Relaxed crystal structures

Na2MnBr4 (Cmmm), relaxed in r2SCAN+U+rVV10:
{"group": "Cmmm", "cell": {"a": 8.349, "b": 11.62, "c": 4.001}, "sites": [["Na", "4e", 0.25, 0.25, 0], ["Mn", "2c", 0.5, 0, 0.5], ["Br", "4g", 0.2762, 0, 0], ["Br", "4j", 0, 0.2671, 0.5]]}

KMnBr3 (Pnma), relaxed in r2SCAN+U+rVV10:
{"group": "Pnma", "cell": {"a": 7.546, "b": 10.455, "c": 7.239}, "sites": [["K", "4c", 0.0746, 0.25, 0.9748], ["Mn", "4b", 0, 0, 0.5], ["Br", "4c", 0.4917, 0.25, 0.0852], ["Br", "8d", 0.3016, 0.0413, 0.6954]]}

MnBrCl (Pmn21), relaxed in r2SCAN+U+rVV10:
{"group": "Pmn2_1", "cell": {"a": 3.833, "b": 6.352, "c": 5.975}, "sites": [["Mn", "2a", 0, 0.735, 0], ["Br", "2a", 0, 0.0957, 0.2495], ["Cl", "2a", 0, 0.4155, 0.7254]]}

MnBrCl (Pmn21), relaxed in r2SCAN+U:
{"group": "Pmn2_1", "cell": {"a": 3.855, "b": 6.392, "c": 6.053}, "sites": [["Mn", "2a", 0, 0.7345, 0], ["Br", "2a", 0, 0.0923, 0.2571], ["Cl", "2a", 0, 0.4183, 0.7208]]}

CaMn2Br6 (Pnnm), relaxed in r2SCAN+U+rVV10:
{"group": "Pnnm", "cell": {"a": 6.275, "b": 6.667, "c": 12.102}, "sites": [["Ca", "2a", 0, 0, 0], ["Mn", "4e", 0, 0, 0.3325], ["Br", "4g", 0.2695, 0.3513, 0], ["Br", "8h", 0.2523, 0.3361, 0.3241]]}

MnBr2 (Pnnm), relaxed in r2SCAN+U+rVV10:
{"group": "Pnnm", "cell": {"a": 6.153, "b": 6.569, "c": 3.921}, "sites": [["Mn", "2a", 0, 0, 0], ["Br", "4g", 0.2612, 0.3407, 0]]}

MnBrCl (P212121), relaxed in r2SCAN+U+rVV10:
{"group": "P2_12_12_1", "cell": {"a": 5.983, "b": 6.372, "c": 7.637}, "sites": [["Mn", "4a", 0.2354, 0.9794, 0.8743], ["Br", "4a", 0.5007, 0.3408, 0.8754], ["Cl", "4a", 0.9772, 0.6591, 0.8753]]}

MnBrCl (Pna21), relaxed in r2SCAN+U:
{"group": "Pna2_1", "cell": {"a": 6.585, "b": 7.45, "c": 6.009}, "sites": [["Mn", "4a", 0.2346, 0.8901, 0], ["Br", "4a", 0.4292, 0.1358, 0.2427], ["Cl", "4a", 0.0844, 0.1324, 0.7271]]}

MnBrF (Pmn21), relaxed in r2SCAN+U+rVV10:
{"group": "Pmn2_1", "cell": {"a": 3.678, "b": 5.214, "c": 5.713}, "sites": [["Mn", "2a", 0, 0.6445, 0], ["Br", "2a", 0, 0.1397, 0.2075], ["F", "2a", 0, 0.3945, 0.6944]]}

LiMnBr3 (R3c), relaxed in r2SCAN+U+rVV10:
{"group": "R3c", "cell": {"a": 6.712, "c": 18.486}, "sites": [["Li", "6a", 0, 0, 0.305], ["Mn", "6a", 0, 0, -0.006], ["Br", "18b", 0.0165, 0.3485, 0.0671]]}

Li2MnBr4 (I41/amd), relaxed in r2SCAN+U+rVV10:
{"group": "I4_1/amd", "origin": 2, "cell": {"a": 7.705, "c": 21.961}, "sites": [["Li", "16g", 0.2655, 0.5155, 0.875], ["Mn", "8e", 0, 0.25, 0.0033], ["Br", "16f", 0.2406, 0, 0], ["Br", "8e", 0, 0.25, 0.1244], ["Br", "4a", 0, 0.75, 0.125], ["Br", "4b", 0, 0.25, 0.375]]}

MnBrCl (Pnma), relaxed in r2SCAN+U:
{"group": "Pnma", "cell": {"a": 12.818, "b": 3.833, "c": 6.13}, "sites": [["Mn", "4c", 0.1342, 0.25, 1.0081], ["Br", "4c", 0.9595, 0.25, 0.7547], ["Cl", "4c", 0.7868, 0.25, 0.2115]]}

KMnBr3 (Pnma), relaxed in r2SCAN+U+rVV10:
{"group": "Pnma", "cell": {"a": 9.231, "b": 4.045, "c": 15.023}, "sites": [["K", "4c", 0.4347, 0.25, 0.8249], ["Mn", "4c", 0.165, 0.25, 0.0557], ["Br", "4c", 0.2845, 0.25, 0.2111], ["Br", "4c", 0.1685, 0.25, 0.4925], ["Br", "4c", 0.023, 0.25, 0.8967]]}

MnBrCl (Pmn21), relaxed in HSE06:
{"group": "Pmn2_1", "cell": {"a": 3.85, "b": 6.369, "c": 6.085}, "sites": [["Mn", "2a", 0, 0.734, 0], ["Br", "2a", 0, 0.0864, 0.2663], ["Cl", "2a", 0, 0.423, 0.715]]}
